Relaxed surfaces of Sc15C19 (P4/mnc)

Miller indices refer to the conventional cell with roughly a = 7.5 Å, c = 14.6 Å. A slab's termination, or an adsorbate's site, needn't be the most stable one. Unless it was free, the lattice is the bulk crystal's, which may come from another functional.

A (111) slab (114 C and 90 Sc atoms), relaxed in r2SCAN with the first 102 atoms held:
204
Lattice="10.6646 0 0 5.3323 15.5276 0 0 0 30.9396" pbc="T T F"
Sc 3.263 4.644 11.78
C 8.504 4.653 11.756
C 6.445 2.002 11.913
Sc 0.988 2.314 11.941
C 6.392 0.677 12.013
C 9.605 0.677 12.013
Sc 6.32 14.568 12.085
C 11.777 14.88 12.112
Sc 8.595 12.238 12.245
C 13.836 12.229 12.27
Sc 8.629 6.681 12.421
Sc 10.665 9.583 12.431
C 5.332 9.658 12.458
C 3.215 6.923 12.643
Sc 6.418 4.306 12.704
C 11.725 4.275 12.79
C 9.552 1.625 12.943
C 13.331 8.077 13.009
Sc 4.345 1.882 13.124
Sc 13.961 14.208 13.07
C 8.547 14.535 13.056
Sc 5.332 11.865 13.265
C 10.665 11.865 13.265
Sc 11.652 6.321 13.406
C 2.666 0.126 13.521
C 12.782 9.195 13.474
Sc 7.368 9.523 13.46
C 6.445 6.577 13.586
C 4.272 3.928 13.74
Sc 9.579 3.896 13.826
C 2.118 1.28 13.887
Sc 7.368 1.522 14.109
C 5.332 14.072 14.072
Sc 10.665 14.147 14.099
C 7.493 11.501 14.26
Sc 12.734 11.492 14.284
C 9.552 8.85 14.417
Sc 4.345 9.163 14.445
C 6.392 7.526 14.517
C 9.605 7.526 14.517
Sc 4.345 5.888 14.589
C 9.552 6.201 14.616
Sc 2.069 3.559 14.749
C 7.493 3.55 14.774
Sc 10.665 0.904 14.935
Sc 7.368 13.529 14.925
C 5.332 0.979 14.962
C 12.782 13.771 15.147
Sc 9.579 11.155 15.208
C 4.272 11.123 15.294
C 6.445 8.474 15.448
C 13.331 14.925 15.513
Sc 7.368 5.528 15.574
C 2.118 5.856 15.56
Sc 11.652 8.73 15.628
Sc 5.332 3.186 15.769
C 10.665 3.186 15.769
Sc 15.009 13.169 15.91
C 8.547 0.516 15.978
Sc 3.296 0.843 15.964
C 2.666 6.974 16.025
C 9.552 13.426 16.09
C 11.725 10.776 16.244
Sc 6.418 10.745 16.33
C 3.215 8.128 16.391
C 5.332 5.393 16.576
Sc 10.665 5.468 16.603
Sc 8.629 8.37 16.613
C 3.172 2.822 16.764
Sc 8.595 2.813 16.789
C 1.113 0.171 16.921
Sc 6.32 0.483 16.949
C 6.392 14.374 17.021
C 9.605 14.374 17.021
Sc 11.652 12.737 17.093
C 6.445 13.049 17.12
C 8.504 10.398 17.278
Sc 13.928 10.407 17.253
Sc 3.296 4.85 17.429
Sc 5.332 7.752 17.439
C 10.665 7.827 17.466
Sc 1.086 2.475 17.712
C 8.547 5.091 17.651
C 6.392 2.444 17.798
C 7.998 6.246 18.017
C 9.552 15.322 17.952
Sc 9.677 0.05 18.132
Sc 8.629 12.377 18.078
C 13.879 12.704 18.064
C 5.332 10.034 18.273
Sc 10.665 10.034 18.273
Sc 6.32 4.49 18.414
C 7.45 7.364 18.482
Sc 12.701 7.691 18.468
C 13.331 13.822 18.529
C 11.777 4.746 18.594
C 9.605 2.097 18.748
Sc 4.247 2.065 18.834
C 12.782 14.977 18.895
C 10.665 12.241 19.08
Sc 5.332 12.316 19.107
Sc 7.368 15.218 19.117
Sc 9.425 3.694 8.191
C 11.648 12.285 8.335
Sc 10.496 14.102 8.298
C 11.15 8.973 8.489
C 8.628 1.334 8.601
Sc 13.003 10.682 8.572
C 7.701 2.251 8.662
C 5.446 14.022 8.664
C 7.185 3.455 8.886
C 9.352 5.632 8.916
C 12.549 13.093 8.935
Sc 4.219 5.921 9.082
C 5.435 0.435 9.242
Sc 10.577 0.493 9.243
Sc 2.033 3.338 9.172
Sc 9.973 11.15 9.342
Sc 9.621 7.604 9.498
C 4.262 9.385 9.475
C 4.376 10.708 9.469
Sc 7.3 13.551 9.47
C 2.314 5.343 9.748
C 4.016 8.105 9.663
C 11.463 9.433 9.667
Sc 12.755 15.31 9.732
Sc 5.427 2.548 9.946
C 10.733 2.885 9.859
Sc 7.421 5.393 9.91
Sc 14.991 12.935 10.121
C 9.464 13.115 10.054
C 2.046 0.188 10.336
Sc 12.636 7.369 10.514
C 2.677 1.305 10.554
C 7.506 7.746 10.622
C 11.883 10.316 10.597
Sc 10.624 5.012 10.747
Sc 6.299 10.469 10.65
C 5.303 5.241 10.777
C 3.268 2.451 10.897
Sc 8.606 2.619 10.925
C 8.096 8.882 10.939
Sc 9.665 15.096 10.925
C 14.827 15.213 11.134
C 8.608 10.088 11.214
C 6.426 12.568 11.238
Sc 11.796 12.538 11.418
C 10.663 7.199 11.519
Sc 5.332 7.369 11.618
Sc 13.984 10.173 11.607
Sc 7.4 9.689 19.22
C 12.8 9.69 19.239
Sc 9.696 7.34 19.428
C 11.701 5.699 19.54
Sc 9.647 4.054 19.561
C 4.251 4.306 19.632
C 4.251 6.991 19.619
Sc 7.454 1.691 19.68
C 4.308 5.646 19.697
C 2.185 1.736 19.767
Sc 12.711 11.762 19.927
Sc 10.664 14.498 19.913
C 5.345 14.69 20.038
Sc 4.231 9.327 20.202
C 7.443 11.875 20.22
C 11.784 6.718 20.432
C 9.616 9.308 20.384
Sc 6.453 6.893 20.5
Sc 2.117 3.752 20.57
C 7.935 13.08 20.558
C 7.395 4.085 20.717
C 5.375 1.229 20.821
Sc 10.707 1.358 20.778
Sc 9.717 11.465 20.942
C 4.142 11.609 21.036
C 8.497 14.198 20.969
Sc 14.045 14.453 20.961
Sc 11.792 9.06 21.116
C 8.038 5.177 21.16
C 6.504 8.875 21.27
Sc 5.315 3.296 21.461
C 8.604 6.344 21.461
Sc 3.201 0.989 21.642
C 10.617 3.538 21.649
C 8.421 0.973 21.715
Sc 3.14 6.803 21.768
C 11.96 13.768 21.814
Sc 8.465 8.544 22.021
Sc 6.332 10.869 21.953
C 11.686 11.17 22.093
C 4.59 12.321 22.105
C 11.793 12.495 22.08
Sc 6.386 14.309 22.11
Sc 10.747 5.629 22.174
C 3.033 8.813 22.188
Sc 8.616 2.956 22.378
Sc 6.545 0.442 22.458
C 3.412 3.024 22.599
C 1.3 0.78 22.655
C 2.937 4.234 22.877
Sc 13.689 10.719 22.909
C 2.074 5.213 23.027
C 5.208 12.646 23.2
Sc 1.223 2.716 23.362

A (103) slab (114 C and 90 Sc atoms), relaxed in r2SCAN:
204
Lattice="7.541 0 0 0 26.9161 0 0 0 27.9185" pbc="T T F"
Sc 7.286 20.037 7.805
C 5.913 25.574 7.821
C 5.408 12.135 7.869
Sc 7.521 11.549 8.239
C 1.646 24.263 8.234
Sc 3.828 24.997 8.212
C 4.809 13.199 8.34
C 5.254 19.624 8.327
C 6.487 26.64 8.321
C 6.319 6.137 8.446
C 2.22 10.876 8.351
Sc 4.511 10.029 8.48
Sc 6.866 23.605 8.624
Sc 0.735 5.484 8.843
Sc 3.146 18.974 8.798
Sc 4.653 1.255 8.922
Sc 6.635 14.694 8.944
C 0.849 18.61 8.989
Sc 2.14 22.189 9
C 6.843 0.722 9.121
C 4.441 14.205 9.129
C 2.941 5.046 9.187
Sc 1.717 8.779 9.169
C 6.898 9.687 9.221
C 4.412 23.109 9.194
C 7.531 21.669 9.342
C 1.253 24.614 9.442
Sc 5.288 4.57 9.504
C 2.629 11.203 9.564
Sc 5.934 17.951 9.627
Sc 1.459 0.118 9.721
C 3.767 8.503 9.749
Sc 2.281 13.585 9.728
Sc 5.994 7.582 9.837
Sc 5.308 21.043 9.837
C 3.68 26.419 9.841
C 0.074 12.976 9.868
C 0.035 3.997 10.209
C 3.755 17.522 10.181
Sc 2.247 3.34 10.376
C 6.374 10.04 10.401
Sc 1.538 16.824 10.362
C 4.93 23.486 10.367
Sc 5.347 12.414 10.534
Sc 5.932 25.893 10.535
C 4.539 2.604 10.552
C 0.8 7.155 10.625
C 6.793 16.106 10.553
C 2.993 20.645 10.568
C 0.629 25.007 10.575
Sc 3.082 6.46 10.672
C 3.059 11.695 10.742
Sc 0.728 19.888 10.662
Sc 6.857 2.068 11.04
Sc 4.426 15.503 11.067
Sc 0.758 11.217 11.316
Sc 2.997 24.651 11.294
C 1.498 1.372 11.443
C 2.251 14.907 11.433
C 2.589 21.594 11.423
C 5.262 5.908 11.536
C 1.159 8.108 11.482
C 6.068 19.362 11.528
C 6.027 10.418 11.623
C 5.275 23.844 11.6
Sc 3.742 0.737 11.887
Sc 3.771 9.73 11.889
Sc 0.014 14.202 11.897
Sc 0.001 5.259 11.965
Sc 3.754 18.736 11.996
Sc 7.533 23.303 12.094
C 6.039 0.108 12.349
C 2.329 4.628 12.325
C 4.898 6.92 12.316
C 1.47 9.139 12.282
C 5.263 13.616 12.323
C 1.437 18.11 12.286
C 6.423 20.382 12.303
C 2.261 22.57 12.274
Sc 4.537 3.687 12.483
Sc 6.783 17.137 12.522
Sc 3.061 12.917 12.755
Sc 0.694 26.392 12.774
Sc 6.796 8.549 13.042
Sc 4.496 22.007 13.027
C 0.768 12.335 13.139
C 2.98 25.767 13.114
C 6.814 3.305 13.154
C 4.497 7.859 13.174
C 4.474 16.793 13.182
C 6.811 21.323 13.16
Sc 1.616 2.53 13.295
Sc 2.135 15.982 13.314
C 1.107 18.431 13.531
C 2.662 4.968 13.56
Sc 6.005 11.669 13.582
Sc 5.293 25.13 13.587
C 3.771 2.03 13.836
Sc 2.144 7.367 13.8
Sc 1.609 20.834 13.802
C 7.53 15.506 13.868
C 7.536 24.509 13.931
C 3.766 11.09 13.987
Sc 5.914 1.315 14.118
C 0.001 6.653 14.083
Sc 5.38 14.765 14.117
C 3.76 20.093 14.051
Sc 1.522 10.469 14.331
Sc 2.234 23.93 14.336
C 6.432 3.714 14.358
C 4.878 17.168 14.388
Sc 5.386 6.153 14.624
Sc 5.905 19.617 14.604
C 0.726 0.824 14.744
C 0.704 18.805 14.737
C 3.044 5.377 14.765
C 6.75 9.832 14.804
C 3.041 14.276 14.758
C 4.539 23.263 14.78
Sc 3.026 0.134 14.876
Sc 0.726 13.592 14.892
Sc 4.465 9.207 15.144
Sc 6.831 22.682 15.163
Sc 0.766 4.996 15.435
Sc 3.013 18.462 15.396
C 1.127 1.763 15.603
C 6.1 4.055 15.594
C 2.269 8.575 15.57
C 6.032 13.029 15.644
C 2.652 15.217 15.615
C 5.207 17.489 15.632
C 1.492 21.982 15.595
C 5.241 26.46 15.636
Sc 3.762 12.296 15.825
Sc 7.524 16.863 15.922
Sc 3.772 3.424 15.953
Sc 7.513 7.945 16.032
Sc 3.785 21.397 16.022
Sc 0 25.869 16.03
C 1.504 11.755 16.318
C 2.257 25.181 16.295
C 4.929 0.574 16.437
C 1.492 2.775 16.383
C 2.297 16.237 16.39
C 5.268 7.311 16.476
C 6.36 14.005 16.495
C 6.022 20.692 16.486
Sc 6.767 10.948 16.624
Sc 4.529 24.381 16.603
Sc 3.086 6.614 16.879
Sc 0.656 20.096 16.852
Sc 6.852 2.223 17.246
C 6.83 23.904 17.177
C 4.571 1.528 17.294
C 4.4 10.592 17.344
Sc 4.498 15.711 17.257
C 0.768 6.078 17.367
Sc 2.161 9.706 17.383
C 6.764 14.954 17.351
C 3.022 19.493 17.365
Sc 1.576 23.185 17.384
Sc 6.017 5.343 17.543
C 2.603 25.559 17.517
C 1.159 12.112 17.552
Sc 5.308 18.775 17.557
C 3.805 4.686 17.709
C 7.526 18.077 17.737
Sc 2.224 1.101 18.082
C 7.451 9.18 18.078
Sc 1.538 14.556 18.082
C 3.844 22.623 18.051
C 7.537 0.18 18.169
Sc 5.229 8.565 18.197
Sc 6.051 22.014 18.19
Sc 2.164 17.648 18.292
Sc 1.517 4.112 18.415
C 6.4 24.396 18.354
C 5.023 10.985 18.476
C 3.761 13.929 18.576
C 6.712 3.637 18.731
C 0.641 12.49 18.725
C 3.128 25.912 18.697
Sc 5.487 26.82 18.75
C 3.073 7.961 18.797
C 0.67 21.394 18.79
Sc 5.911 13.41 18.919
C 4.62 16.989 18.929
Sc 0.883 7.428 18.996
Sc 2.865 20.905 18.975
Sc 4.506 3.198 19.075
Sc 6.917 16.625 19.121
Sc 3.096 11.994 19.294
Sc 0.74 25.57 19.439
C 2.548 2.546 19.473
C 2.717 8.959 19.598
C 1.483 15.975 19.592
C 1.038 22.4 19.578
C 5.991 24.723 19.568
Sc 0.057 10.601 19.707
C 5.416 11.336 19.684
Sc 3.751 24.05 19.68
C 2.142 10.024 20.098
Sc 3.516 15.562 20.114
C 1.637 23.464 20.05

A (311) slab (190 C and 150 Sc atoms), relaxed in r2SCAN with the first 142 atoms held:
340
Lattice="16.4176 0 0 -6.0263 21.4638 0 0 0 28.2552" pbc="T T F"
Sc 8.916 4.174 11.733
Sc -1.868 10.846 11.722
C 9.69 0.116 11.754
Sc 5.018 8.138 11.786
C -2.327 14.897 11.825
Sc -2.836 18.802 11.812
C 2.087 1.639 11.941
Sc 2.877 3.771 11.933
C 4.222 5.851 11.948
C 8.103 8.226 11.909
C 7.224 9.223 11.91
C 8.409 14.483 11.908
Sc -5.114 21.157 11.88
C 6.31 10.184 12.003
Sc 7.354 12.337 11.954
Sc 9.163 16.79 12.027
C 10.497 18.817 11.962
Sc -0.369 14.082 12.091
C 11.055 3.088 12.157
Sc 4.319 0.559 12.347
Sc 10.26 7.147 12.257
C -0.924 17.964 12.275
C 9.585 11.256 12.36
C 9.644 14.404 12.392
Sc 0.954 16.967 12.5
C -5.041 18.066 12.618
C 12.431 6.131 12.696
Sc 11.673 10.246 12.739
C 0.451 20.978 12.739
C 10.914 14.36 12.782
C 11.969 2.425 12.859
Sc 5.974 3.524 12.978
C 13.701 6.087 13.086
C 13.76 9.235 13.118
Sc 2.609 19.933 13.131
C 7.851 2.527 13.203
Sc -3.333 13.344 13.221
C -4.128 17.404 13.321
Sc 7.296 6.409 13.387
C 12.849 1.674 13.515
Sc 14.182 3.702 13.451
Sc -0.426 8.155 13.524
C 0.617 10.307 13.475
C 2.706 14.64 13.53
Sc 4.051 16.72 13.545
C 4.84 18.852 13.536
C -1.481 6.008 13.57
C -0.296 11.268 13.568
C -1.176 12.265 13.569
Sc 6.015 20.798 13.598
Sc 9.763 1.689 13.666
C 9.255 5.595 13.653
Sc 1.909 12.353 13.692
Sc -1.988 16.317 13.745
C -2.762 20.375 13.724
Sc 8.796 9.645 13.756
C 1.436 14.93 13.795
C -0.358 2.802 13.937
C 1.732 7.11 13.916
Sc 2.757 9.209 13.871
C 3.821 11.418 13.894
Sc 4.876 13.587 13.868
C 5.882 15.674 13.898
Sc 6.928 17.842 13.916
C 7.974 20.009 13.934
Sc 15.005 0.633 13.963
Sc 0.707 5.01 13.961
C -3.998 20.753 14.036
Sc 1.554 1.867 14.14
Sc 11.086 4.575 14.075
C 0.2 15.309 14.107
Sc -0.574 19.367 14.086
C 10.627 8.625 14.178
Sc 10.118 12.531 14.165
Sc 7.84 14.886 14.233
C 4.64 1.955 14.263
C 3.76 2.952 14.263
Sc 3.89 6.065 14.308
C 4.945 8.212 14.261
C 7.033 12.545 14.316
C 9.015 16.831 14.295
Sc 9.805 18.963 14.287
C -5.268 21.043 14.302
C 2.846 3.913 14.356
Sc 12.585 7.81 14.445
Sc 5.699 10.518 14.38
C 1.565 18.28 14.51
Sc 6.796 0.876 14.61
C 12.03 11.693 14.628
C 6.122 4.985 14.713
C 6.181 8.132 14.745
Sc 11.246 15.751 14.7
Sc -2.51 10.696 14.854
C 7.913 11.795 14.972
C 2.941 21.324 15.049
Sc 8.209 3.974 15.092
C 7.451 8.089 15.136
C -3.013 14.706 15.092
C 2.479 17.617 15.213
Sc -3.517 18.716 15.331
C 4.211 21.28 15.44
C 10.296 2.964 15.472
Sc -0.855 13.661 15.484
Sc 9.621 7.072 15.574
C -1.639 17.719 15.557
Sc 3.832 0.138 15.74
C 8.826 11.132 15.674
C 13.571 4.035 15.828
Sc 4.692 18.894 15.805
Sc 12.528 1.883 15.877
C 12.658 4.997 15.922
C 11.778 5.994 15.922
C -0.758 8.369 15.883
Sc 0.587 10.449 15.898
C 1.377 12.581 15.89
C 3.358 16.867 15.869
C 5.447 21.2 15.924
Sc -1.554 6.082 16.045
Sc 2.551 14.526 15.952
Sc 0.273 16.881 16.019
C -0.235 20.787 16.006
Sc 5.332 3.374 16.109
C -2.028 8.659 16.149
Sc 10.965 10.045 16.098
C 10.192 14.104 16.078
Sc -0.707 2.938 16.224
C 0.358 5.146 16.247
Sc 1.412 7.315 16.221
C 14.686 0.838 16.269
C 2.418 9.403 16.251
Sc 3.464 11.57 16.269
C 4.51 13.738 16.287
Sc 5.515 15.826 16.317
C 6.57 17.995 16.291
Sc 7.635 20.203 16.314
Sc 12.38 13.095 16.44
C 8.956 14.482 16.39
Sc 1.596 19.767 16.429
C 7.163 2.354 16.532
Sc 6.655 6.259 16.519
C 13.154 9.037 16.461
Sc 8.482 17.059 16.493
C 1.714 15.409 7.618
C 2.649 14.726 8.189
Sc -3.578 15.898 8.324
C 3.255 18.315 8.318
C 4.523 18.551 8.472
C 13.889 1.116 8.609
Sc -0.532 10.824 8.642
C -0.511 5.613 8.714
C -1.822 14.927 8.695
Sc -2.325 18.965 8.713
C 12.9 1.974 8.788
Sc 0.61 7.681 8.818
C 1.334 9.967 8.817
Sc 4.667 16.221 8.784
C 5.822 18.499 8.773
Sc 7.007 20.451 8.833
Sc 2.706 11.913 8.85
C 3.634 14.084 8.865
Sc 0.2 14.366 8.917
Sc 14.791 3.464 8.991
C 14.671 5.993 9.02
Sc 1.397 17.233 8.973
Sc 5.534 0.406 9.094
C 10.249 11.294 9.09
C -0.449 18.302 9.13
C 9.022 11.73 9.208
Sc 15.816 0.324 9.293
C 0.377 2.474 9.256
C 12.186 2.963 9.262
Sc 1.386 4.627 9.316
C 2.447 6.804 9.292
Sc 3.452 8.916 9.314
C 4.511 11.033 9.33
C 6.616 15.336 9.27
C 8.825 19.558 9.344
Sc 5.556 13.177 9.428
Sc 7.689 17.479 9.382
C 3.605 3.635 9.504
Sc 4.358 5.99 9.503
Sc 6.315 10.05 9.538
Sc 8.421 14.396 9.505
C 10.681 15.425 9.55
C -4.514 20.748 9.541
Sc 6.904 3.64 9.576
C 5.623 7.884 9.623
Sc 12.236 10.329 9.6
C 7.761 12.071 9.56
C 11.605 14.48 9.597
C 9.789 16.403 9.632
Sc 2.244 1.628 9.719
C 13.577 6.181 9.701
C -1.903 9.448 9.734
Sc 10.771 18.596 9.684
Sc 2.922 20.113 9.707
C 1.186 21.119 9.713
C -3.448 17.512 9.859
C -3.278 20.714 9.993
C 8.529 2.678 10.098
C 4.517 2.871 10.075
Sc -2.687 13.542 10.09
Sc 10.409 1.931 10.219
Sc 7.668 6.845 10.183
C -0.452 12.383 10.248
C -0.985 8.769 10.418
Sc -1.3 16.532 10.391
C -1.993 20.637 10.366
C 9.561 5.896 10.545
C 5.447 2.139 10.721
Sc 12.209 4.712 10.69
Sc 9.424 9.855 10.693
C 0.824 12.376 10.664
C 0.752 15.516 10.732
C 11.366 8.927 10.888
Sc 0.088 19.546 10.93
Sc 10.735 12.68 10.955
C 6.142 20.926 11.007
Sc 13.487 1.569 11.114
C -0.147 7.992 11.109
Sc 1.245 9.987 11.122
Sc 3.007 14.444 11.11
C 4.11 16.572 11.095
C 14.364 3.634 11.219
Sc -0.967 5.622 11.202
Sc 13.212 7.916 11.237
C 12.717 11.833 11.192
C 2.035 12.273 11.191
C 3.151 17.492 11.153
C 2.279 18.491 11.224
Sc 5.384 18.612 11.273
C 4.877 21.208 11.331
Sc 7.512 1.096 11.422
C 6.704 5.114 11.356
Sc -4.203 15.91 11.414
C 15.382 0.478 11.531
Sc -0.02 2.65 11.573
C 1.072 4.815 11.55
Sc 2.047 6.911 11.631
C 3.106 9.074 11.562
Sc 4.181 11.274 11.648
C 5.271 13.354 11.602
Sc 6.216 15.482 11.574
C 7.287 17.678 11.569
Sc 8.381 19.862 11.58
C 5.474 5.53 11.665
C 1.384 1.986 16.637
Sc 4.418 8.569 16.608
C 5.557 10.554 16.635
Sc 6.336 12.694 16.638
C -4.827 17.198 16.57
C 10.693 18.171 16.606
Sc 2.242 4.254 16.729
C 3.525 6.288 16.679
C 7.681 14.765 16.65
Sc -5.601 21.287 16.671
C 9.758 19.12 16.754
Sc 9.094 1.498 16.877
C -1.921 12.032 16.927
Sc -2.704 16.072 16.926
Sc 7.56 9.585 17.021
C 2.627 1.854 17.075
C 8.597 5.495 17.118
C -3.346 20.205 17.062
Sc 10.448 4.306 17.164
C 4.436 5.517 17.298
C 3.909 1.819 17.441
Sc -1.258 19.179 17.404
C -0.553 15.098 17.533
C 9.998 8.387 17.634
C -0.982 11.349 17.611
Sc 12.257 7.357 17.7
Sc 9.312 12.521 17.709
C 5.403 4.863 17.912
C 0.752 14.985 17.862
C 0.81 18.15 17.905
Sc 6.141 0.838 17.998
C 11.17 11.41 18.019
Sc 1.288 12.591 18.145
Sc 10.587 15.445 18.106
C 14.218 6.36 18.201
C 6.548 7.875 18.25
C -0.091 10.594 18.222
Sc 3.157 17.023 18.194
C 4.119 19.236 18.235
C 2.251 21.124 18.241
C 12.209 2.095 18.275
Sc 13.569 4.152 18.317
Sc -0.876 8.247 18.334
C 2.005 14.888 18.269
C 3.198 20.2 18.276
Sc 14.374 1.04 18.439
Sc 7.434 3.633 18.407
Sc 5.439 21.267 18.357
C 15.378 3.163 18.531
Sc 0.028 5.314 18.528
C 1.034 7.447 18.545
Sc 2.122 9.562 18.493
Sc 13.213 10.733 18.478
C -3.807 14.681 18.488
C 5.088 16.075 18.504
Sc 6.212 18.059 18.485
Sc -4.222 18.724 18.488
C 10.923 2.421 18.589
Sc 8.685 6.986 18.596
C 3.144 11.705 18.573
Sc 4.228 13.927 18.555
C 7.286 20.353 18.586
C 9.688 2.83 18.709
Sc 3.266 0.001 18.803
C 5.377 8.166 18.789
Sc 5.089 10.738 18.842
Sc -1.986 13.514 18.818
C 7.984 10.915 18.858
Sc 0.846 2.394 18.976
C 2.091 4.296 18.976
Sc 2.867 6.478 18.983
C 4.133 8.547 19.038
C 7.182 11.954 19.016
C 6.234 12.886 19.022
Sc 7.507 14.904 19.013
C 8.345 17.132 18.971
Sc 9.128 19.455 19.028
Sc 10.052 9.971 19.105
Sc -0.315 16.765 19.124
C -2.354 17.591 19.091
C -5.95 21.458 19.076
Sc 4.235 3.384 19.159
C 9.522 13.997 19.23
C 6.041 2.426 19.438
C -0.9 20.452 19.352
C 9.58 17.163 19.474
Sc 1.047 19.653 19.5
Sc 11.499 13.025 19.693
C 10.854 17.29 19.728
C -4.974 20.86 19.787
C -3.021 12.149 19.967
Sc -3.621 16.153 20.041
C -3.929 20.268 20.314
Sc -2.003 19.185 20.582
